Relaxed structures from a DFT study of gaseous SiMe(OH)2; name: dihydroxo(methyl)silicon

They can include metastable forms and fragments. An ion may have rearranged or come apart. Learned potentials proposed many of the starting structures.

The neutral form of SiMe(OH)2 (1 C, 5 H, 2 O and 1 Si atoms, doublet), relaxed in ωB97X-D3(BJ):
9
pbc="F F F"
Si -0.602 0.044 -0.35
C 0.807 -1.003 0.299
H 1.416 -0.389 0.97
H 0.423 -1.859 0.857
H 1.436 -1.368 -0.515
O -1.443 0.517 0.989
H -2.065 1.24 0.876
O -0.063 1.431 -1.091
H 0.091 1.388 -2.036

The cation of SiMe(OH)2 (1 C, 5 H, 2 O and 1 Si atoms, charge +1, singlet), relaxed in ωB97X-D3(BJ):
9
pbc="F F F"
Si -0.173 0.277 0.205
C 0.68 -0.998 -0.752
H 1.71 -0.699 -0.951
H 0.663 -1.939 -0.193
H 0.146 -1.159 -1.694
O -1.683 0.03 0.58
H -2.315 0.564 1.072
O 0.621 1.573 0.617
H 0.351 2.351 1.116

The anion of SiMe(OH)2 (1 C, 5 H, 2 O and 1 Si atoms, charge -1, singlet), relaxed in ωB97X-D3(BJ):
9
pbc="F F F"
Si -0.574 -0.308 -0.521
C 0.995 -0.601 0.552
H 1.276 0.336 1.052
H 0.808 -1.362 1.319
H 1.837 -0.932 -0.066
O -1.533 0.411 0.747
H -2.455 0.265 0.534
O 0.052 1.07 -1.388
H -0.405 1.12 -2.229
